Relaxed structures: Cmcm ZrSi2(010) on Fd-3m Ge(100)

5 cells of ZrSi2(010) on 4 of Ge(100), with [201] along [011]; the film is strained by −2.3% and −2.8% in the plane and +2.3% along its normal. The learned potential PET-MAD placed the film on the substrate, for up to three pairs of terminations. DFT then relaxed up to 6 Å on each side of the interface, with the rest of the substrate held and the rest of the film rigid, and the same atoms of each slab alone.

The interface (64 Ge, 8 H, 40 Si and 20 Zr atoms), relaxed in r2SCAN+rVV10:
132
Lattice="8.0016 0 0 0 8.0016 0 0 0 50.4" pbc="T T F"
H 1.194 2.016 6.673
H 2.812 2.007 6.678
H 5.195 2.016 6.673
H 6.813 2.007 6.678
H 1.194 6.016 6.673
H 2.812 6.008 6.678
H 5.195 6.016 6.673
H 6.813 6.008 6.678
Ge 0.005 2.009 7.618
Ge 4.006 2.009 7.618
Ge 0.005 6.01 7.618
Ge 4.006 6.01 7.618
Ge 0.003 0.008 8.995
Ge 4.004 0.008 8.995
Ge 0.003 4.009 8.995
Ge 4.004 4.009 8.995
Ge 2.004 0.005 10.404
Ge 6.004 0.005 10.404
Ge 2.004 4.005 10.404
Ge 6.004 4.005 10.404
Ge 2.001 2.005 11.825
Ge 6.002 2.005 11.825
Ge 2.001 6.005 11.825
Ge 6.002 6.005 11.825
Ge 0 2 13.242
Ge 4.001 2 13.242
Ge 0 6.001 13.242
Ge 4.001 6.001 13.242
Ge 0 0 14.656
Ge 4.001 0 14.656
Ge 0 4.001 14.656
Ge 4.001 4.001 14.656
Ge 2 0 16.071
Ge 6.001 0 16.071
Ge 2 4.001 16.071
Ge 6.001 4.001 16.071
Ge 2 2 17.485
Ge 6.001 2 17.485
Ge 2 6.001 17.485
Ge 6.001 6.001 17.485
Ge 0 2 18.9
Ge 4.001 2 18.9
Ge 0 6.001 18.9
Ge 4.001 6.001 18.9
Ge 0 0 20.314
Ge 4.001 0 20.314
Ge 0 4.001 20.314
Ge 4.001 4.001 20.314
Ge 2 0 21.729
Ge 6.001 0 21.729
Ge 2 4.001 21.729
Ge 6.001 4.001 21.729
Ge 2 2 23.143
Ge 6.001 2 23.143
Ge 2 6.001 23.143
Ge 6.001 6.001 23.143
Ge 4.006 2.012 24.492
Ge 0.003 2.023 24.619
Ge 4.007 6.01 24.576
Ge 7.986 6.019 24.585
Ge 4.002 0.07 25.918
Ge 4.031 3.956 25.933
Ge 7.995 0.007 26.042
Ge 0.047 4.048 26.063
Ge 5.926 0.17 27.428
Ge 2.114 3.916 27.443
Ge 5.986 4.028 27.438
Ge 2.045 7.969 27.388
Ge 5.345 6.109 28.614
Ge 2.858 5.982 28.668
Ge 1.633 1.903 28.797
Ge 5.784 2.186 29.102
Zr 3.21 3.174 30.799
Zr 4.797 7.954 30.773
Zr 7.953 1.577 30.907
Zr 6.342 4.727 30.866
Zr 1.564 6.399 30.981
Si 2.412 0.779 31.514
Si 0.78 3.989 31.589
Si 3.973 5.561 31.599
Si 7.151 7.157 31.609
Si 5.543 2.347 31.668
Si 1.599 2.365 33.084
Si 3.184 7.195 33.116
Si 6.359 0.746 33.175
Si 4.77 3.969 33.159
Si 7.96 5.556 33.157
Zr 7.184 3.158 34.04
Zr 2.373 4.763 34.031
Zr 5.564 6.367 34.045
Zr 0.773 7.97 34.027
Zr 3.969 1.568 34.06
Si 2.372 0.766 36.207
Si 7.973 1.565 36.204
Si 5.573 2.366 36.207
Si 3.171 3.166 36.204
Si 0.772 3.966 36.207
Si 6.372 4.766 36.204
Si 3.972 5.566 36.207
Si 1.571 6.366 36.204
Si 7.173 7.167 36.207
Si 4.772 7.967 36.204
Zr 6.372 0.766 38.37
Zr 1.571 2.367 38.37
Zr 4.771 3.967 38.37
Zr 7.972 5.567 38.37
Zr 3.171 7.168 38.37
Si 3.971 1.566 39.224
Si 7.172 3.166 39.224
Si 2.371 4.767 39.224
Si 5.571 6.367 39.224
Si 0.77 7.967 39.224
Si 7.972 1.569 40.778
Si 3.171 3.17 40.778
Si 6.372 4.77 40.778
Si 1.571 6.37 40.778
Si 4.771 7.971 40.778
Zr 2.371 0.768 41.57
Zr 5.572 2.368 41.57
Zr 0.771 3.969 41.57
Zr 3.972 5.569 41.57
Zr 7.172 7.169 41.57
Si 6.371 0.771 43.776
Si 3.973 1.565 43.778
Si 1.57 2.371 43.776
Si 7.174 3.165 43.778
Si 4.771 3.972 43.776
Si 2.373 4.765 43.778
Si 7.972 5.572 43.776
Si 5.573 6.366 43.778
Si 3.171 7.172 43.776
Si 0.772 7.966 43.778

The strained slab of Cmcm ZrSi2(010) alone (40 Si and 20 Zr atoms), relaxed in r2SCAN+rVV10:
60
Lattice="8.0016 0 0 0 8.0016 0 0 0 25.92" pbc="T T F"
Zr 4.786 0.016 6.549
Zr 7.983 1.615 6.55
Zr 6.384 4.818 6.549
Zr 1.583 6.418 6.549
Zr 3.186 3.218 6.55
Si 2.384 0.817 7.053
Si 5.585 2.417 7.064
Si 0.784 4.016 7.053
Si 3.983 5.618 7.067
Si 7.186 7.217 7.074
Si 6.384 0.818 8.677
Si 1.584 2.417 8.671
Si 4.785 4.018 8.676
Si 7.987 5.615 8.675
Si 3.183 7.22 8.673
Zr 0.783 0.016 9.596
Zr 3.984 1.618 9.597
Zr 7.185 3.217 9.597
Zr 2.385 4.818 9.597
Zr 5.585 6.418 9.596
Si 4.784 0.016 11.75
Si 2.385 0.817 11.753
Si 7.985 1.617 11.75
Si 5.585 2.417 11.753
Si 3.184 3.217 11.75
Si 0.784 4.017 11.753
Si 6.385 4.817 11.75
Si 3.985 5.618 11.753
Si 1.584 6.418 11.75
Si 7.186 7.218 11.753
Zr 6.384 0.818 13.917
Zr 1.583 2.418 13.917
Zr 4.784 4.018 13.917
Zr 7.984 5.619 13.917
Zr 3.183 7.219 13.917
Si 0.783 0.017 14.77
Si 3.984 1.617 14.77
Si 7.184 3.217 14.77
Si 2.383 4.818 14.77
Si 5.584 6.418 14.77
Si 4.784 0.02 16.324
Si 7.984 1.621 16.324
Si 3.183 3.221 16.324
Si 6.384 4.821 16.324
Si 1.583 6.421 16.324
Zr 2.384 0.819 17.116
Zr 5.585 2.419 17.116
Zr 0.784 4.02 17.116
Zr 3.984 5.62 17.116
Zr 7.185 7.22 17.116
Si 0.785 0.016 19.325
Si 6.384 0.822 19.323
Si 3.985 1.616 19.325
Si 1.583 2.422 19.323
Si 7.186 3.216 19.325
Si 4.784 4.023 19.323
Si 2.385 4.817 19.325
Si 7.984 5.623 19.323
Si 5.586 6.417 19.325
Si 3.183 7.223 19.323

The interface (64 Ge, 8 H, 40 Si and 20 Zr atoms), relaxed in r2SCAN+rVV10:
132
Lattice="8.0016 0 0 0 8.0016 0 0 0 51.2" pbc="T T F"
H 1.194 2.016 6.884
H 2.812 2.007 6.889
H 5.195 2.016 6.884
H 6.813 2.007 6.889
H 1.194 6.016 6.884
H 2.812 6.008 6.889
H 5.195 6.016 6.884
H 6.813 6.008 6.889
Ge 0.005 2.009 7.829
Ge 4.006 2.009 7.829
Ge 0.005 6.01 7.829
Ge 4.006 6.01 7.829
Ge 0.003 0.008 9.206
Ge 4.004 0.008 9.206
Ge 0.003 4.009 9.206
Ge 4.004 4.009 9.206
Ge 2.004 0.005 10.615
Ge 6.004 0.005 10.615
Ge 2.004 4.005 10.615
Ge 6.004 4.005 10.615
Ge 2.001 2.005 12.036
Ge 6.002 2.005 12.036
Ge 2.001 6.005 12.036
Ge 6.002 6.005 12.036
Ge 0 2 13.453
Ge 4.001 2 13.453
Ge 0 6.001 13.453
Ge 4.001 6.001 13.453
Ge 0 0 14.867
Ge 4.001 0 14.867
Ge 0 4.001 14.867
Ge 4.001 4.001 14.867
Ge 2 0 16.282
Ge 6.001 0 16.282
Ge 2 4.001 16.282
Ge 6.001 4.001 16.282
Ge 2 2 17.696
Ge 6.001 2 17.696
Ge 2 6.001 17.696
Ge 6.001 6.001 17.696
Ge 0 2 19.111
Ge 4.001 2 19.111
Ge 0 6.001 19.111
Ge 4.001 6.001 19.111
Ge 0 0 20.525
Ge 4.001 0 20.525
Ge 0 4.001 20.525
Ge 4.001 4.001 20.525
Ge 2 0 21.94
Ge 6.001 0 21.94
Ge 2 4.001 21.94
Ge 6.001 4.001 21.94
Ge 2 2 23.354
Ge 6.001 2 23.354
Ge 2 6.001 23.354
Ge 6.001 6.001 23.354
Ge 4.001 6.001 24.696
Ge 0 2 24.794
Ge 4.001 2 24.777
Ge 0 6.001 24.834
Ge 4.066 4.06 26.123
Ge 3.933 7.942 26.123
Ge 7.926 0.028 26.27
Ge 0.072 3.972 26.27
Ge 1.99 0.083 27.627
Ge 6.008 3.917 27.628
Ge 2.153 4.153 27.61
Ge 5.846 7.849 27.61
Ge 5.357 1.896 28.91
Ge 2.641 2.105 28.909
Ge 5.96 5.843 29.15
Ge 2.035 6.159 29.15
Si 7.998 6.003 30.462
Si 6.418 1.214 30.926
Si 1.575 2.79 30.922
Si 4.786 4.497 31.068
Si 3.208 7.506 31.064
Zr 3.996 2.001 31.786
Zr 0.771 0.405 31.863
Zr 7.224 3.599 31.864
Zr 2.354 5.213 31.889
Zr 5.639 6.792 31.888
Si 4.791 0.404 34.008
Si 2.4 1.203 33.995
Si 7.997 2.002 34.001
Si 5.593 2.801 33.994
Si 3.203 3.6 34.007
Si 0.782 4.402 34.025
Si 6.395 5.203 34.018
Si 3.997 6.002 34.017
Si 1.598 6.802 34.018
Si 7.211 7.603 34.025
Zr 6.397 1.202 36.198
Zr 1.596 2.802 36.198
Zr 4.797 4.402 36.198
Zr 7.997 6.002 36.198
Zr 3.196 7.603 36.198
Si 0.796 0.401 37.051
Si 3.997 2.001 37.051
Si 7.197 3.601 37.051
Si 2.396 5.202 37.051
Si 5.597 6.802 37.051
Si 4.799 0.402 38.593
Si 8 2.002 38.593
Si 3.199 3.603 38.593
Si 6.399 5.203 38.593
Si 1.598 6.803 38.593
Zr 2.398 1.202 39.446
Zr 5.598 2.802 39.446
Zr 0.797 4.403 39.446
Zr 3.998 6.003 39.446
Zr 7.199 7.603 39.446
Si 0.798 0.404 41.608
Si 6.401 1.203 41.606
Si 3.999 2.004 41.608
Si 1.6 2.803 41.606
Si 7.199 3.605 41.608
Si 4.801 4.404 41.606
Si 2.398 5.205 41.608
Si -0.001 6.004 41.606
Si 5.599 6.805 41.608
Si 3.2 7.604 41.606
Zr 4.798 0.403 43.741
Zr 7.999 2.004 43.741
Zr 3.198 3.604 43.741
Zr 6.398 5.204 43.741
Zr 1.597 6.805 43.741
Si 2.396 1.203 44.422
Si 5.597 2.804 44.422
Si 0.796 4.404 44.422
Si 3.997 6.004 44.422
Si 7.197 7.605 44.422

The strained slab of Cmcm ZrSi2(010) alone (40 Si and 20 Zr atoms), relaxed in r2SCAN+rVV10:
60
Lattice="8.0016 0 0 0 8.0016 0 0 0 26.88" pbc="T T F"
Si 6.395 1.204 6.841
Si 1.593 2.805 6.841
Si 4.795 4.404 6.84
Si 7.995 6.005 6.844
Si 3.194 7.605 6.836
Zr 0.794 0.404 7.511
Zr 3.994 2.004 7.511
Zr 7.195 3.604 7.511
Zr 2.394 5.205 7.511
Zr 5.594 6.805 7.511
Si 2.394 1.203 9.645
Si 5.595 2.804 9.645
Si 0.794 4.404 9.645
Si 3.994 6.004 9.645
Si 7.195 7.605 9.645
Si 4.795 0.404 9.65
Si 7.995 2.004 9.65
Si 3.194 3.604 9.65
Si 6.395 5.205 9.65
Si 1.594 6.805 9.65
Zr 6.396 1.203 11.818
Zr 1.595 2.803 11.818
Zr 4.796 4.404 11.818
Zr 7.997 6.004 11.818
Zr 3.196 7.604 11.818
Si 0.795 0.402 12.671
Si 3.996 2.002 12.671
Si 7.197 3.603 12.671
Si 2.396 5.203 12.671
Si 5.596 6.804 12.671
Si 4.798 0.403 14.213
Si 7.999 2.004 14.213
Si 3.198 3.604 14.213
Si 6.399 5.204 14.213
Si 1.598 6.805 14.213
Zr 2.397 1.203 15.066
Zr 5.598 2.804 15.066
Zr 0.797 4.404 15.066
Zr 3.997 6.004 15.066
Zr 7.198 7.605 15.066
Si 0.797 0.405 17.228
Si 6.4 1.204 17.226
Si 3.998 2.006 17.228
Si 1.599 2.805 17.226
Si 7.199 3.606 17.228
Si 4.8 4.405 17.226
Si 2.398 5.206 17.228
Si 8 6.005 17.226
Si 5.598 6.807 17.228
Si 3.199 7.606 17.226
Zr 4.797 0.405 19.361
Zr 7.998 2.005 19.361
Zr 3.197 3.605 19.361
Zr 6.398 5.206 19.361
Zr 1.597 6.806 19.361
Si 2.396 1.205 20.042
Si 5.596 2.805 20.042
Si 0.795 4.405 20.042
Si 3.996 6.006 20.042
Si 7.197 7.606 20.042

The interface (64 Ge, 8 H, 40 Si and 20 Zr atoms), relaxed in r2SCAN+rVV10:
132
Lattice="8.0016 0 0 0 8.0016 0 0 0 50.4" pbc="T T F"
H 1.194 2.016 6.749
H 5.195 2.016 6.749
H 1.194 6.016 6.749
H 5.195 6.016 6.749
H 2.812 2.007 6.754
H 6.813 2.007 6.754
H 2.812 6.008 6.754
H 6.813 6.008 6.754
Ge 0.005 2.009 7.694
Ge 4.006 2.009 7.694
Ge 0.005 6.01 7.694
Ge 4.006 6.01 7.694
Ge 0.003 0.008 9.071
Ge 4.004 0.008 9.071
Ge 0.003 4.009 9.071
Ge 4.004 4.009 9.071
Ge 2.004 0.005 10.48
Ge 6.004 0.005 10.48
Ge 2.004 4.005 10.48
Ge 6.004 4.005 10.48
Ge 2.001 2.005 11.901
Ge 6.002 2.005 11.901
Ge 2.001 6.005 11.901
Ge 6.002 6.005 11.901
Ge 0 2 13.318
Ge 4.001 2 13.318
Ge 0 6.001 13.318
Ge 4.001 6.001 13.318
Ge 0 0 14.732
Ge 4.001 0 14.732
Ge 0 4.001 14.732
Ge 4.001 4.001 14.732
Ge 2 0 16.147
Ge 6.001 0 16.147
Ge 2 4.001 16.147
Ge 6.001 4.001 16.147
Ge 2 2 17.561
Ge 6.001 2 17.561
Ge 2 6.001 17.561
Ge 6.001 6.001 17.561
Ge 0 2 18.976
Ge 4.001 2 18.976
Ge 0 6.001 18.976
Ge 4.001 6.001 18.976
Ge 0 0 20.39
Ge 4.001 0 20.39
Ge 0 4.001 20.39
Ge 4.001 4.001 20.39
Ge 2 0 21.805
Ge 6.001 0 21.805
Ge 2 4.001 21.805
Ge 6.001 4.001 21.805
Ge 2 2 23.219
Ge 6.001 2 23.219
Ge 2 6.001 23.219
Ge 6.001 6.001 23.219
Ge -0.001 2.003 24.64
Ge 0 5.999 24.649
Ge 4 6 24.622
Ge 4 1.998 24.661
Ge 7.954 0.009 26.066
Ge 0.047 3.993 26.074
Ge 4.069 4.027 26.063
Ge 3.926 7.971 26.065
Ge 1.926 0.1 27.547
Ge 6.065 3.899 27.547
Ge 2.074 4.149 27.461
Ge 5.931 7.859 27.453
Ge 5.79 1.821 28.872
Ge 2.198 2.178 28.871
Ge 6.127 5.892 29.019
Ge 1.87 6.118 29.035
Si 3.987 1.983 30.616
Si 7.987 5.984 30.798
Si 6.628 1.249 31.012
Si 1.331 2.713 31.007
Si 4.793 4.361 31.027
Si 3.176 7.607 31.024
Si 0.846 0.318 31.111
Si 7.115 3.644 31.111
Si 2.488 5.029 31.076
Si 5.474 6.927 31.073
Zr 2.385 1.185 33.194
Zr 5.574 2.774 33.193
Zr 0.774 4.404 33.173
Zr 3.981 5.981 33.189
Zr 7.187 7.556 33.172
Si 7.981 1.98 34.036
Si 4.784 0.377 34.06
Si 3.176 3.583 34.06
Si 6.382 5.172 34.055
Si 1.578 6.788 34.055
Si 0.78 0.38 35.575
Si 3.98 1.98 35.575
Si 7.181 3.58 35.575
Si 2.38 5.181 35.575
Si 5.58 6.781 35.575
Zr 6.38 1.18 36.428
Zr 1.579 2.78 36.428
Zr 4.78 4.38 36.428
Zr 7.98 5.981 36.428
Zr 3.179 7.581 36.428
Si 4.78 0.378 38.594
Si 2.378 1.178 38.592
Si 7.98 1.978 38.594
Si 5.579 2.778 38.592
Si 3.179 3.579 38.594
Si 0.778 4.379 38.592
Si 6.38 5.179 38.594
Si 3.979 5.979 38.592
Si 1.579 6.779 38.594
Si 7.179 7.579 38.592
Zr 0.777 0.381 40.728
Zr 3.978 1.981 40.728
Zr 7.178 3.582 40.728
Zr 2.377 5.182 40.728
Zr 5.578 6.782 40.728
Si 6.379 1.181 41.678
Si 1.578 2.781 41.678
Si 4.779 4.381 41.678
Si 7.979 5.982 41.678
Si 3.178 7.582 41.678
Si 2.374 1.183 43.372
Si 5.574 2.783 43.372
Si 0.773 4.383 43.372
Si 3.974 5.984 43.372
Si 7.175 7.584 43.372
Zr 4.775 0.382 43.746
Zr 7.975 1.983 43.746
Zr 3.174 3.583 43.746
Zr 6.375 5.183 43.746
Zr 1.574 6.784 43.746

The strained slab of Cmcm ZrSi2(010) alone (40 Si and 20 Zr atoms), relaxed in r2SCAN+rVV10:
60
Lattice="8.0016 0 0 0 8.0016 0 0 0 25.92" pbc="T T F"
Si 0.769 0.369 6.609
Si 6.37 1.168 6.554
Si 3.968 1.969 6.605
Si 1.569 2.769 6.553
Si 7.169 3.569 6.605
Si 4.77 4.369 6.552
Si 2.369 5.17 6.604
Si 7.97 5.971 6.554
Si 5.572 6.77 6.604
Si 3.169 7.571 6.553
Zr 2.369 1.169 8.84
Zr 5.57 2.769 8.839
Zr 0.769 4.37 8.839
Zr 3.97 5.97 8.838
Zr 7.17 7.57 8.841
Si 4.769 0.369 9.611
Si 7.97 1.969 9.612
Si 3.169 3.57 9.611
Si 6.37 5.17 9.611
Si 1.569 6.77 9.611
Si 0.769 0.369 11.152
Si 3.97 1.97 11.152
Si 7.17 3.57 11.152
Si 2.369 5.17 11.152
Si 5.57 6.771 11.152
Zr 6.369 1.169 12.005
Zr 1.568 2.77 12.005
Zr 4.769 4.37 12.005
Zr 7.97 5.97 12.005
Zr 3.169 7.571 12.005
Si 4.769 0.368 14.171
Si 2.368 1.168 14.168
Si 7.97 1.968 14.171
Si 5.568 2.768 14.168
Si 3.169 3.568 14.171
Si 0.767 4.368 14.168
Si 6.369 5.169 14.171
Si 3.968 5.969 14.168
Si 1.568 6.769 14.171
Si 7.169 7.569 14.168
Zr 0.767 0.371 16.305
Zr 3.967 1.971 16.305
Zr 7.168 3.571 16.305
Zr 2.367 5.172 16.305
Zr 5.568 6.772 16.305
Si 6.368 1.171 17.255
Si 1.567 2.771 17.255
Si 4.768 4.371 17.255
Si 7.968 5.971 17.255
Si 3.167 7.572 17.255
Si 2.363 1.172 18.949
Si 5.564 2.773 18.949
Si 0.763 4.373 18.949
Si 3.963 5.973 18.949
Si 7.164 7.574 18.949
Zr 4.764 0.372 19.323
Zr 7.965 1.972 19.323
Zr 3.164 3.573 19.323
Zr 6.364 5.173 19.323
Zr 1.563 6.773 19.323
